Relaxed point defects in Bi2O2Te (I4/mmm)

Each is one defect in a periodic cell, named by the atoms that it adds and removes. Nearby atoms may have rearranged, and its site needn't be the most stable one. Unless it was free, the lattice is the bulk crystal's, which may come from another functional.

Pb in place of one Bi atom (Bi23O24PbTe12, charge -1), loosely relaxed in r2SCAN:
60
Lattice="7.9773 -7.9773 0 9.9716 1.9943 -6.3951 9.9716 1.9943 6.3951" pbc="T T T"
Te 17.948 -5.982 -6.375
Bi 15.974 -3.995 -4.422
Bi 11.944 0.028 -4.424
O 15.884 -5.98 -3.267
O 12.038 1.997 -3.275
O 9.978 -3.982 -3.176
O 13.958 -3.983 -3.173
O 21.94 -3.987 -3.175
O 17.949 -3.93 -3.233
O 11.97 -1.992 -3.218
O 15.944 -1.995 -3.221
O 9.972 -0.061 -3.225
O 5.979 -0.008 -3.175
O 13.956 -0.016 -3.172
O 17.939 -0.014 -3.179
Bi 9.969 -5.989 -1.975
Bi 13.969 -5.998 -2.002
Bi 5.976 -2.009 -1.967
Bi 9.963 -1.988 -2.001
Bi 13.961 -2.005 -1.985
Bi 17.957 -2.015 -2.003
Bi 21.943 -2.002 -1.968
Bi 13.955 1.99 -2.006
Bi 17.946 1.977 -1.973
Pb 9.972 1.992 -1.848
Te 7.966 -3.99 -0.03
Te 11.957 -3.99 0.031
Te 23.942 -3.984 -0.041
Te 3.982 -0.005 -0.043
Te 15.959 -0.007 0.027
Te 19.944 0.006 -0.044
Te 15.915 -3.946 0.078
Te 19.985 -3.943 0.063
Te 7.942 -0.041 0.059
Te 11.996 -0.044 0.073
Bi 13.953 -1.982 1.938
Bi 9.966 -5.985 1.964
Bi 13.964 -5.962 1.953
Bi 17.946 -5.976 1.964
Bi 5.99 -1.978 1.951
Bi 9.985 -1.981 1.952
Bi 17.929 -1.991 1.954
Bi 21.922 -1.991 1.96
Bi 13.951 1.99 1.955
Bi 17.954 2.018 1.97
O 15.956 -5.992 3.224
O 9.976 -3.987 3.171
O 13.961 -3.991 3.172
O 17.951 -3.986 3.171
O 21.942 -3.978 3.168
O 11.963 -2.001 3.225
O 15.957 -1.996 3.221
O 5.973 -0.008 3.168
O 9.966 0.002 3.172
O 13.955 0.006 3.173
O 17.944 0.003 3.17
O 11.963 1.996 3.226
Bi 15.94 -3.989 4.428
Bi 11.974 -0.025 4.427
Te 13.958 -1.993 6.33

Pb in place of one Bi atom (Bi23O24PbTe12, charge +1), loosely relaxed in r2SCAN:
60
Lattice="7.9773 -7.9773 0 9.9716 1.9943 -6.3951 9.9716 1.9943 6.3951" pbc="T T T"
Te 13.99 -1.996 -6.262
Bi 15.972 -3.813 -4.476
Bi 12.058 0.092 -4.443
O 9.576 0.352 -3.273
O 8.504 1.488 -3.291
O 9.929 -3.998 -3.165
O 14.032 -4.04 -3.167
O 21.937 -3.966 -3.168
O 17.976 -3.888 -3.201
O 15.981 -1.96 -3.233
O 11.89 -1.895 -3.222
O 13.965 0.036 -3.187
O 17.965 0.008 -3.165
O 12.058 2.036 -3.247
Bi 13.796 -6.027 -1.953
Bi 5.97 -2.026 -2.005
Bi 13.944 -2.008 -2.007
Bi 17.974 -1.966 -1.996
Bi 21.952 -2.005 -1.999
Bi 13.991 2.01 -2.002
Bi 17.964 2.004 -1.956
Bi 9.886 -6.069 -1.937
Bi 9.972 -2.157 -1.931
Pb 18.106 -5.797 -1.669
Te 11.945 -3.976 -0.188
Te 15.88 -0.072 -0.069
Te 7.974 -3.974 -0.023
Te 15.881 -3.974 0.04
Te 23.971 -3.954 0.009
Te 4.012 0.021 -0.042
Te 19.975 0.036 0.011
Te 20.021 -3.899 0.133
Te 11.983 -0.063 0.077
Te 7.952 -0.017 0.149
Bi 17.745 1.76 1.776
Bi 6.044 -1.914 1.934
Bi 9.95 -5.966 2.019
Bi 14.011 -5.979 1.967
Bi 13.95 -1.973 1.973
Bi 17.909 -2.048 1.96
Bi 21.898 -2.001 1.957
Bi 9.975 -1.938 1.973
Bi 9.953 1.974 1.951
Bi 13.906 1.976 1.953
O 17.889 -0.039 3.141
O 15.945 -5.992 3.218
O 10.001 -3.975 3.181
O 13.948 -3.996 3.174
O 17.92 -4.004 3.162
O 21.925 -4.012 3.168
O 11.969 -2.001 3.235
O 15.932 -2.009 3.233
O 5.981 0.027 3.182
O 9.976 0.001 3.181
O 13.963 -0.012 3.173
O 11.958 1.962 3.209
O 15.926 1.962 3.19
Bi 15.943 -4.03 4.417
Bi 11.934 0 4.424
Te 17.993 -5.951 6.259

One interstitial H atom (Bi24HO24Te12, charge +1), loosely relaxed in r2SCAN:
61
Lattice="7.9773 -7.9773 0 9.9716 1.9943 -6.3951 9.9716 1.9943 6.3951" pbc="T T T"
Te 13.95 -1.962 -6.358
Bi 15.697 -4.087 -4.474
Bi 11.962 -0.001 -4.41
H 17.947 -3.048 -4.196
O 17.953 -3.699 -3.456
O 15.913 -5.973 -3.216
O 9.957 -4.004 -3.159
O 11.942 -1.992 -3.231
O 15.88 -1.975 -3.196
O 5.966 -0.004 -3.164
O 9.964 -0.01 -3.164
O 13.949 0 -3.162
O 17.961 -0.037 -3.163
O 12.012 2.001 -3.222
O 13.894 -4.007 -3.143
O 22.012 -3.995 -3.137
Bi 5.993 -2.031 -1.98
Bi 9.952 -2.046 -1.957
Bi 13.955 -2.015 -1.967
Bi 21.931 -1.982 -1.954
Bi 17.981 1.955 -1.969
Bi 9.96 -6.012 -1.946
Bi 13.951 -6.039 -1.93
Bi 17.951 -1.94 -1.875
Bi 13.976 1.934 -1.946
Bi 9.968 1.778 -1.845
Te 7.97 -3.921 -0.059
Te 8.006 0.096 -0.115
Te 11.925 0.084 -0.08
Te 7.983 -7.951 0
Te 11.959 -3.954 0.038
Te 19.934 -3.959 0.011
Te 15.962 -3.943 0.003
Te 4.012 0.026 0.033
Te 15.948 0.014 -0.027
Te 19.93 -0.002 -0.023
Te 23.939 -4.009 0.059
Bi 10.22 -6.082 1.929
Bi 14.015 -5.985 2.02
Bi 17.96 -5.97 2.005
Bi 5.955 -2.06 2.018
Bi 10.003 -2.064 2.003
Bi 13.999 -2.03 1.996
Bi 17.947 -1.999 1.978
Bi 21.872 -2.007 1.987
Bi 13.953 2.011 2.003
Bi 17.918 2.019 1.977
O 10.044 -3.975 3.194
O 13.985 -3.978 3.189
O 17.945 -3.984 3.188
O 21.905 -4.003 3.189
O 11.983 -1.99 3.23
O 15.952 -2 3.234
O 6.015 -0.012 3.177
O 9.981 -0.011 3.17
O 13.953 0.005 3.171
O 17.934 0.002 3.173
O 11.958 1.989 3.24
O 15.971 -5.985 3.256
Bi 11.958 -0.02 4.417
Bi 15.986 -4.005 4.455

One interstitial H atom (Bi24HO24Te12, charge -1), relaxed in r2SCAN:
61
Lattice="7.9773 -7.9773 0 9.9716 1.9943 -6.3951 9.9716 1.9943 6.3951" pbc="T T T"
Bi 15.976 -4.098 -4.527
Bi 11.974 -0.04 -4.392
O 15.975 -2.1 -3.541
O 15.963 -5.979 -3.17
O 11.977 -5.947 -3.171
O 9.986 -3.993 -3.152
O 14.001 -4.03 -3.226
O 17.941 -4.047 -3.216
O 21.944 -4.016 -3.164
O 8.011 -1.987 -3.174
O 11.948 -2.012 -3.24
O 14.028 -0.045 -3.182
O 17.902 -0.037 -3.168
O 11.998 1.959 -3.213
O 5.99 0.033 -3.092
O 10.031 -0.016 -3.13
Bi 9.963 -5.991 -1.952
Bi 13.957 -5.986 -1.96
Bi 10.005 -2.011 -1.963
Bi 14.165 -2.042 -2.026
Bi 17.818 -2.031 -2.011
Bi 21.932 -2.008 -1.959
Bi 9.995 1.986 -1.984
Bi 13.98 1.984 -1.977
Bi 17.958 1.988 -1.979
Bi 5.971 -2.006 -1.941
H 15.975 -1.367 -1.366
Te 8.008 -4.019 -0.031
Te 19.947 -4.023 -0.004
Te 23.902 -3.984 -0.035
Te 19.877 -0.058 -0.018
Te 3.999 -0.004 -0.004
Te 8.006 0.004 0.028
Te 11.988 -4.001 0.063
Te 15.978 -3.986 0.101
Te 12.039 -0.026 0.063
Te 15.962 0.221 0.354
Bi 6.005 -1.974 1.904
Bi 9.999 -5.966 1.966
Bi 13.967 -5.969 1.965
Bi 9.99 -2.025 1.982
Bi 13.951 -1.974 1.974
Bi 17.939 -1.983 1.974
Bi 21.934 -1.994 2.001
Bi 9.996 1.988 1.987
Bi 13.963 1.982 1.975
Bi 17.924 1.97 2.004
O 9.997 -4.011 3.138
O 15.97 -5.998 3.236
O 13.963 -4 3.184
O 17.952 -3.987 3.178
O 11.956 -2.003 3.233
O 5.993 -0.012 3.16
O 9.948 -0.03 3.184
O 13.949 0.005 3.223
O 15.964 -1.993 3.259
O 11.927 1.981 3.283
Bi 15.958 -4 4.421
Bi 11.962 -0.011 4.457
Te 13.931 -2.006 6.343
Te 9.989 1.949 6.371

One interstitial S atom (Bi24O24STe12, charge -2), relaxed in r2SCAN:
61
Lattice="7.9773 -7.9773 0 9.9716 1.9943 -6.3951 9.9716 1.9943 6.3951" pbc="T T T"
Bi 15.932 -4.026 -4.472
Bi 11.918 -0.014 -4.477
Bi 15.943 0.014 -4.206
O 17.967 -4.044 -3.255
O 15.95 -2.171 -3.315
O 11.898 -2.027 -3.275
O 13.771 -0.015 -3.283
O 11.904 2.004 -3.307
O 13.928 -4.071 -3.237
O 11.95 -5.954 -3.112
O 15.977 -5.94 -3.135
O 10.012 -4.002 -3.058
O 10.015 0.01 -3.096
O 8.137 -1.989 -2.997
O 5.979 0.147 -2.974
Bi 13.897 -2.054 -2.038
Bi 18.019 -2.063 -2.024
Bi 5.987 -2.011 -2.026
Bi 21.924 -2.01 -1.984
Bi 9.994 1.996 -2.005
Bi 18.006 2.045 -2.034
Bi 13.893 2.061 -2.012
Bi 9.987 -5.99 -1.879
Bi 13.967 -5.936 -1.881
Bi 10.034 -2.005 -1.88
Te 15.944 0.012 -1.148
Te 23.882 -4.242 0.039
Te 7.987 -3.992 0.038
Te 19.948 -3.991 0.045
Te 12.017 -3.938 0.017
Te 23.839 -0.102 0.025
Te 3.978 0.007 0.039
Te 12.236 0.034 0.043
Te 8.074 0.109 0.047
Te 19.887 3.933 0.039
Te 16.021 -3.738 0.064
Te 19.668 -0.027 0.058
S 15.963 -0.02 1.603
Bi 9.956 -5.979 1.891
Bi 13.938 -5.916 1.933
Bi 10.021 -1.978 1.932
Bi 17.979 -5.929 1.981
Bi 21.891 -2.034 2.003
Bi 13.986 -1.975 2.086
Bi 17.936 -1.981 2.092
Bi 13.965 1.989 2.094
Bi 17.937 1.983 2.088
O 11.942 -5.94 3.149
O 10.022 -3.995 3.094
O 8.169 -1.982 3.117
O 10.05 0.045 3.113
O 5.997 0.193 3.073
O 15.997 -5.895 3.15
O 13.924 -4.041 3.277
O 17.976 -4.006 3.282
O 11.912 -2.015 3.312
O 11.954 2.004 3.324
O 15.943 -2.162 3.431
O 13.799 -0.007 3.383
Bi 15.983 -4.07 4.515
Bi 11.907 0.005 4.503

One interstitial S atom (Bi24O24STe12), loosely relaxed in r2SCAN:
61
Lattice="7.9773 -7.9773 0 9.9716 1.9943 -6.3951 9.9716 1.9943 6.3951" pbc="T T T"
Bi 15.916 -3.976 -4.418
Bi 11.975 0.097 -4.354
O 15.933 -5.949 -3.156
O 9.957 -3.975 -3.166
O 17.926 -3.991 -3.22
O 7.945 -1.967 -3.195
O 11.956 -1.973 -3.174
O 15.919 -1.98 -3.248
O 9.948 0.018 -3.163
O 11.919 2.06 -3.179
O 11.947 -5.975 -3.134
O 13.994 -3.996 -3.133
O 5.944 0.04 -3.141
O 13.966 0.028 -3.148
Bi 21.957 -2.059 -2.062
Bi 5.977 -1.984 -1.964
Bi 9.968 -1.98 -1.96
Bi 13.945 -1.989 -1.961
Bi 17.913 -2.037 -2.036
Bi 13.965 2.025 -1.972
Bi 17.901 2.06 -2.04
Bi 9.94 -5.976 -1.944
Bi 13.947 -5.975 -1.905
Bi 17.936 -5.957 -1.945
Te 4.123 -4.004 -0.005
Te 7.987 -4.015 -0.01
Te 11.962 -3.958 0.005
Te 23.908 -4.019 0
Te 15.972 -3.915 0.002
Te 19.929 -3.836 0.006
Te 3.935 0.01 0.002
Te 7.911 0.019 -0.004
Te 15.531 0.045 -0.004
S 18.41 0.023 -0.005
Te 20.821 -0.003 0.009
Te 11.817 0.074 0.006
Te 19.906 3.873 -0.005
Bi 9.945 -5.968 1.938
Bi 13.95 -5.971 1.902
Bi 17.935 -5.957 1.949
Bi 5.963 -1.971 1.962
Bi 9.957 -1.966 1.96
Bi 13.934 -1.97 1.956
Bi 17.913 -2.022 2.029
Bi 13.964 2.041 1.975
Bi 17.911 2.076 2.04
Bi 21.958 -2.04 2.055
O 11.954 -5.989 3.12
O 13.986 -4 3.121
O 5.935 0.03 3.137
O 13.97 0.039 3.138
O 15.937 -5.965 3.166
O 9.957 -3.977 3.161
O 17.914 -3.991 3.206
O 7.952 -1.98 3.185
O 11.96 -1.984 3.182
O 15.918 -1.988 3.245
O 9.947 0.017 3.167
O 11.929 2.06 3.182
Bi 15.915 -3.986 4.414
Bi 11.983 0.076 4.351

One interstitial Ag atom (AgBi24O24Te12, charge +1), loosely relaxed in r2SCAN:
61
Lattice="7.9773 -7.9773 0 9.9716 1.9943 -6.3951 9.9716 1.9943 6.3951" pbc="T T T"
Bi 15.913 -3.956 -4.472
Bi 11.986 0.075 -4.405
Bi 7.981 0.158 -4.307
O 15.952 -1.973 -3.26
O 11.967 -5.947 -3.153
O 15.955 -5.916 -3.175
O 9.975 -3.988 -3.152
O 13.982 -3.985 -3.176
O 17.946 -3.984 -3.241
O 11.958 -1.963 -3.227
O 13.967 0.041 -3.192
O 5.984 0.062 -3.153
O 9.974 0.051 -3.158
O 11.942 2.063 -3.241
Bi 17.942 -2.081 -2.109
Bi 6.002 -1.976 -1.975
Bi 9.962 -1.97 -1.968
Bi 13.936 -1.995 -2.013
Bi 21.937 -2.008 -2.029
Bi 13.956 2.068 -2.032
Bi 9.98 -5.98 -1.914
Bi 13.95 -5.943 -1.918
Bi 17.988 -5.946 -1.943
Te 4.086 -3.969 -0.011
Te 7.99 -3.956 -0.014
Te 23.924 -3.993 -0.015
Te 11.974 -3.937 -0.014
Te 15.985 -3.897 -0.001
Te 19.946 -3.914 -0.011
Te 3.976 0.025 -0.013
Te 7.959 0.043 -0.01
Ag 17.947 0.033 -0.009
Te 20.489 0.017 -0.001
Te 11.865 0.053 -0.011
Te 15.407 0.056 -0.018
Te 19.909 3.969 -0.027
Bi 9.979 -5.952 1.899
Bi 13.951 -5.914 1.89
Bi 17.989 -5.935 1.931
Bi 5.989 -1.947 1.947
Bi 13.932 -1.972 1.985
Bi 21.94 -1.996 2.01
Bi 9.953 -1.94 1.953
Bi 13.961 2.079 2.005
Bi 17.949 -2.079 2.083
O 11.963 -5.95 3.128
O 15.945 -5.917 3.143
O 9.968 -3.98 3.131
O 13.968 -3.975 3.147
O 5.976 0.072 3.127
O 9.97 0.059 3.143
O 17.955 -3.986 3.23
O 7.974 -1.959 3.207
O 11.952 -1.968 3.205
O 15.954 -1.985 3.232
O 13.973 0.042 3.167
O 17.949 0.035 3.164
O 11.958 2.05 3.223
Bi 7.975 0.153 4.291
Bi 15.912 -3.967 4.445
Bi 11.997 0.05 4.389

One interstitial Cu atom (Bi24CuO24Te12, charge +1), relaxed in r2SCAN:
61
Lattice="7.9773 -7.9773 0 9.9716 1.9943 -6.3951 9.9716 1.9943 6.3951" pbc="T T T"
Bi 15.93 -3.95 -4.442
Bi 11.99 0.07 -4.392
Bi 7.981 0.12 -4.329
O 11.967 -5.948 -3.158
O 15.957 -5.929 -3.179
O 13.974 -3.979 -3.157
O 17.945 -3.976 -3.2
O 7.978 -1.961 -3.213
O 11.962 -1.964 -3.212
O 15.954 -1.97 -3.226
O 9.972 0.042 -3.153
O 13.962 0.037 -3.167
O 17.947 0.035 -3.165
O 11.952 2.052 -3.22
O 9.971 -3.978 -3.147
O 5.988 0.051 -3.149
Bi 17.946 -2.048 -2.05
Bi 5.994 -1.977 -1.962
Bi 9.966 -1.971 -1.96
Bi 13.937 -1.992 -1.988
Bi 21.945 -2 -1.994
Bi 13.954 2.061 -1.998
Bi 17.95 2.111 -2.046
Bi 9.973 -5.968 -1.914
Bi 13.956 -5.953 -1.919
Bi 17.973 -5.95 -1.939
Te 4.025 -3.962 0.002
Te 7.974 -3.956 0.005
Te 23.927 -3.975 0.008
Te 27.892 -3.984 -0.005
Te 11.966 -3.946 0.009
Te 15.977 -3.922 0.024
Te 19.941 -3.927 0.008
Te 3.983 0.033 0.012
Te 7.975 0.043 0.015
Te 11.924 0.048 0.013
Te 15.569 0.047 -0.001
Cu 17.94 0.026 0.004
Te 20.315 0.025 0.015
Bi 9.977 -5.942 1.936
Bi 13.957 -5.925 1.93
Bi 17.97 -5.936 1.957
Bi 13.928 -1.972 2
Bi 21.945 -1.991 2.016
Bi 5.989 -1.946 1.976
Bi 9.96 -1.94 1.978
Bi 13.951 2.07 2.012
Bi 17.947 -2.041 2.062
O 11.964 -5.95 3.177
O 15.949 -5.927 3.186
O 9.965 -3.97 3.164
O 13.96 -3.969 3.173
O 17.954 -3.975 3.225
O 11.957 -1.966 3.23
O 15.956 -1.976 3.238
O 13.968 0.041 3.184
O 5.983 0.059 3.164
O 9.971 0.051 3.175
O 11.965 2.044 3.241
Bi 11.994 0.05 4.413
Bi 15.931 -3.968 4.456

One interstitial Cl atom (Bi24ClO24Te12, charge -1), loosely relaxed in r2SCAN:
61
Lattice="7.9773 -7.9773 0 9.9716 1.9943 -6.3951 9.9716 1.9943 6.3951" pbc="T T T"
Bi 15.927 -4.022 -4.475
Bi 11.923 -0.024 -4.48
Bi 7.998 0.026 -4.267
Bi 15.941 0.005 -4.203
O 17.976 -4.046 -3.253
O 15.963 -2.182 -3.325
O 11.885 -2.026 -3.276
O 13.76 -0.011 -3.292
O 11.9 2.008 -3.312
O 13.932 -4.079 -3.235
O 11.952 -5.966 -3.121
O 15.986 -5.956 -3.144
O 9.994 -4.008 -3.067
O 9.996 0.013 -3.102
O 8.069 -1.991 -3.002
O 5.985 0.078 -2.968
Bi 17.985 -5.972 -1.987
Bi 13.875 -2.071 -2.018
Bi 18.004 -2.068 -2.021
Bi 21.899 -2.028 -1.976
Bi 18.021 2.049 -2.025
Bi 13.89 2.05 -2.014
Bi 13.97 -5.96 -1.884
Bi 5.983 -2.014 -1.856
Bi 10.004 -2.005 -1.886
Bi 9.991 -5.992 -1.845
Te 15.944 0.011 -1.229
Te 23.89 -4.232 0.024
Te 7.986 -3.979 0.02
Te 12.023 -3.94 -0.025
Te 16.023 -3.751 0.04
Te 23.847 -0.089 0.028
Te 3.987 0.006 0.018
Te 12.22 0.042 0.018
Te 19.679 -0.021 0.038
Te 8.071 0.108 0.039
Te 19.893 3.944 0.005
Te 19.947 -3.988 0.083
Cl 15.964 -0.018 1.549
Bi 9.952 -5.983 1.913
Bi 13.949 -5.929 1.93
Bi 10.01 -1.971 1.926
Bi 17.965 -5.933 1.976
Bi 21.909 -2.026 1.995
Bi 13.942 -2.018 2.14
Bi 17.987 -2.022 2.137
Bi 13.932 2.03 2.128
O 11.937 -5.935 3.15
O 10.025 -3.994 3.092
O 8.175 -1.977 3.104
O 10.066 0.045 3.109
O 5.994 0.198 3.057
O 15.989 -5.881 3.15
O 13.915 -4.016 3.267
O 17.977 -3.995 3.28
O 11.936 -2.02 3.304
O 11.969 2.011 3.323
O 15.937 -2.093 3.434
O 13.866 -0.013 3.379
Bi 15.975 -4.046 4.511
Bi 11.932 0.007 4.494

One interstitial Cl atom (Bi24ClO24Te12, charge +1), loosely relaxed in r2SCAN:
61
Lattice="7.9773 -7.9773 0 9.9716 1.9943 -6.3951 9.9716 1.9943 6.3951" pbc="T T T"
Bi 15.896 -3.997 -4.373
Bi 11.939 0.175 -4.262
O 15.912 -5.979 -3.152
O 9.906 -3.991 -3.151
O 17.881 -3.972 -3.167
O 15.898 -1.976 -3.216
O 17.917 0.02 -3.168
O 5.953 0.057 -3.174
O 11.921 -6.038 -3.078
O 13.979 -3.998 -3.079
O 11.935 -1.97 -3.127
O 9.912 0.026 -3.131
O 13.952 0.045 -3.107
O 11.884 2.112 -3.097
Bi 21.918 -2.122 -2.144
Bi 5.973 -1.961 -2.014
Bi 9.944 -1.984 -1.958
Bi 17.863 -2.036 -2.026
Bi 17.872 2.065 -2.035
Bi 9.888 -5.993 -1.943
Bi 13.927 -6 -1.876
Bi 17.891 -5.955 -1.894
Bi 13.916 -1.97 -1.932
Bi 13.962 2.031 -1.921
Te 4.363 -3.985 0.001
Te 7.902 -4.028 -0.016
Te 11.905 -3.994 -0.003
Te 15.942 -3.948 0.007
Te 23.873 -3.921 0
Te 19.939 -3.793 -0.002
Te 3.907 -0.045 0.011
Te 7.907 -0.009 -0.005
Cl 18.846 0.021 -0.008
Te 21.473 0.022 0.007
Te 11.838 0.083 0.011
Te 15.676 0.08 0.004
Te 19.923 3.842 -0.023
Bi 9.9 -5.983 1.94
Bi 13.925 -5.99 1.871
Bi 17.889 -5.962 1.895
Bi 13.909 -1.96 1.926
Bi 13.958 2.037 1.923
Bi 9.935 -1.973 1.955
Bi 17.859 -2.034 2.011
Bi 5.957 -1.939 2.002
Bi 17.885 2.082 2.037
Bi 21.922 -2.113 2.15
O 11.929 -6.038 3.067
O 9.905 -3.987 3.147
O 13.971 -4.002 3.075
O 11.936 -1.981 3.131
O 9.908 0.016 3.137
O 13.963 0.05 3.1
O 11.891 2.105 3.109
O 15.911 -6.001 3.155
O 17.872 -3.978 3.158
O 15.901 -1.989 3.214
O 5.936 0.05 3.174
O 17.914 0.03 3.152
Bi 11.938 0.149 4.256
Bi 15.895 -4.016 4.37

One interstitial Cl atom (Bi24ClO24Te12, atomic moments summing to 0.7 μB), loosely relaxed in r2SCAN:
61
Lattice="7.9773 -7.9773 0 9.9716 1.9943 -6.3951 9.9716 1.9943 6.3951" pbc="T T T"
Bi 15.944 -4.003 -4.454
Bi 11.946 -0.016 -4.467
Bi 8.009 0.045 -4.274
O 15.962 -2.089 -3.333
O 11.906 -2.016 -3.263
O 13.855 -0.011 -3.297
O 11.917 2 -3.287
O 13.942 -4.06 -3.224
O 17.97 -4.035 -3.232
O 11.951 -5.962 -3.122
O 15.98 -5.957 -3.142
O 9.991 -4.003 -3.074
O 9.992 0.011 -3.105
O 8.044 -1.992 -3.032
O 5.981 0.061 -2.995
Bi 17.985 -5.97 -1.976
Bi 13.894 -2.056 -2.02
Bi 18 -2.053 -2.018
Bi 21.904 -2.03 -1.962
Bi 13.905 2.034 -2.013
Bi 18.016 2.042 -2.013
Bi 9.984 -5.985 -1.854
Bi 13.971 -5.961 -1.889
Bi 5.978 -2.011 -1.86
Bi 9.996 -1.993 -1.894
Te 15.957 0.008 -1.129
Te 23.902 -4.186 0.027
Te 7.972 -3.973 0.036
Te 12.007 -3.956 0.007
Te 15.991 -3.789 0.043
Te 23.86 -0.082 0.037
Te 4 -0.011 0.04
Te 12.179 0.029 0.021
Te 19.721 -0.02 0.036
Te 8.054 0.084 0.045
Te 19.898 3.959 0.017
Te 19.952 -3.989 0.079
Cl 15.955 -0.008 1.447
Bi 9.96 -5.985 1.914
Bi 9.991 -1.982 1.945
Bi 13.953 -5.95 1.951
Bi 17.962 -5.933 1.981
Bi 5.982 -1.981 2.004
Bi 21.915 -2.022 1.992
Bi 13.923 -2.036 2.127
Bi 17.993 -2.029 2.128
Bi 13.919 2.043 2.125
O 10.011 -3.997 3.117
O 8.089 -1.988 3.113
O 10.042 0.035 3.13
O 5.993 0.1 3.061
O 11.946 -5.954 3.172
O 15.982 -5.905 3.178
O 13.923 -4.016 3.267
O 17.973 -3.992 3.279
O 11.937 -2.02 3.302
O 11.961 2.012 3.32
O 15.94 -2.064 3.404
O 13.887 -0.007 3.353
Bi 15.96 -4.031 4.508
Bi 11.941 -0.002 4.492

One interstitial Li atom (Bi24LiO24Te12, charge +1), relaxed in r2SCAN:
61
Lattice="7.9773 -7.9773 0 9.9716 1.9943 -6.3951 9.9716 1.9943 6.3951" pbc="T T T"
Bi 15.961 -3.985 -4.42
Bi 11.969 0.015 -4.426
Bi 15.955 0.009 -4.225
O 11.952 -2.001 -3.252
O 15.972 -5.977 -3.244
O 13.947 -4.014 -3.195
O 17.963 -3.99 -3.175
O 21.929 -3.994 -3.175
O 15.952 -2.017 -3.18
O 9.98 0.016 -3.201
O 11.977 2.003 -3.226
O 15.954 2.018 -3.183
O 13.946 -0.01 -3.129
O 17.96 -0.002 -3.13
Bi 13.979 -6.052 -2.037
Bi 9.971 -5.993 -1.967
Bi 17.976 -5.975 -1.962
Bi 9.933 -1.983 -2.044
Bi 21.917 -2.016 -1.963
Bi 13.915 -2.053 -1.945
Bi 17.962 -2.016 -1.927
Bi 13.958 2.001 -1.928
Bi 17.998 2.026 -1.948
Bi 5.975 -2.033 -1.316
Te 19.94 -3.985 -0.053
Te 15.955 -0.005 -0.117
Te 19.989 0.016 -0.055
Te 8.004 -7.945 -0.006
Te 7.969 -3.995 -0.034
Te 11.934 -4.027 -0.011
Te 15.936 -4.043 -0.042
Te 23.94 -3.936 -0.044
Te 3.99 -0.014 -0.043
Te 7.957 -0.03 -0.025
Te 11.915 -0.02 -0.048
Bi 17.997 2.049 1.939
Bi 9.976 -5.972 2.023
Bi 13.957 -5.962 1.966
Bi 17.956 -5.952 1.974
Bi 9.978 -1.988 1.963
Bi 13.92 -2.018 1.956
Bi 17.978 -2.007 1.962
Bi 21.922 -2.012 1.982
Bi 13.925 2.037 1.954
Li 15.956 0.027 2.536
O 17.965 0.01 3.05
O 15.956 -1.963 3.128
O 9.983 0.01 3.14
O 13.96 0.007 3.063
O 15.962 1.976 3.105
O 15.967 -5.969 3.198
O 9.964 -3.991 3.17
O 13.952 -3.987 3.151
O 17.961 -3.985 3.153
O 21.919 -3.988 3.157
O 11.964 -2.01 3.196
O 19.946 -2.02 3.203
O 11.96 2.013 3.195
Bi 15.945 -3.955 4.362
Bi 12 -0.018 4.357
Te 13.963 -1.984 6.355

One interstitial Li atom (Bi24LiO24Te12, charge -1), loosely relaxed in r2SCAN:
61
Lattice="7.9773 -7.9773 0 9.9716 1.9943 -6.3951 9.9716 1.9943 6.3951" pbc="T T T"
Bi 15.953 -4.006 -4.429
Bi 11.944 0.014 -4.434
Bi 15.941 0.008 -3.961
O 15.959 -5.99 -3.267
O 11.906 -2.05 -3.272
O 11.955 2.016 -3.262
O 13.918 -4.054 -3.219
O 17.972 -4.007 -3.215
O 15.942 -2.152 -3.159
O 9.971 -0.002 -3.219
O 13.767 -0.032 -3.091
Bi 13.951 -6.084 -2.085
Bi 9.895 -2.027 -2.086
Bi 9.966 -5.998 -2.019
Bi 21.949 -1.974 -1.996
Bi 9.965 1.97 -1.992
Bi 18.052 2.094 -1.961
Bi 13.84 -2.101 -1.946
Bi 18.009 -2.06 -1.948
Bi 13.903 2.06 -1.938
Bi 6.004 -2.012 -0.579
Te 11.963 -3.979 -0.069
Te 15.97 -4.004 -0.085
Te 19.938 -3.99 -0.126
Te 23.908 -3.97 -0.08
Te 11.955 0.004 -0.089
Te 19.945 -0.012 -0.086
Te 8.105 -4.121 -0.041
Te 23.817 -0.1 -0.033
Te 15.949 -0.007 -0.031
Te 3.883 0.105 -0.009
Te 8.099 0.11 0.007
Bi 17.971 -5.942 1.939
Bi 9.986 -1.977 1.947
Bi 13.971 -1.971 1.903
Bi 17.924 -1.965 1.892
Bi 21.909 -2.028 1.933
Bi 13.984 1.976 1.899
Bi 17.945 1.987 1.891
Bi 9.981 -5.97 1.968
Bi 13.968 -5.949 1.95
O 13.92 0.005 3.013
O 18.005 0 2.994
O 15.958 2.022 3.038
O 9.979 -3.989 3.132
O 13.963 -3.969 3.127
O 17.963 -3.973 3.12
O 21.925 -4.008 3.119
O 15.963 -2.018 3.053
O 10.02 0.043 3.127
Li 15.959 0.003 3.144
O 11.947 -5.957 3.181
O 16.003 -5.927 3.178
O 11.973 -1.993 3.169
O 19.931 -2.026 3.156
O 5.999 0.177 3.226
O 11.982 1.999 3.155
O 8.124 -1.99 3.254
Bi 15.962 -3.895 4.319
Bi 12.051 0.001 4.32
Te 9.971 1.984 6.321
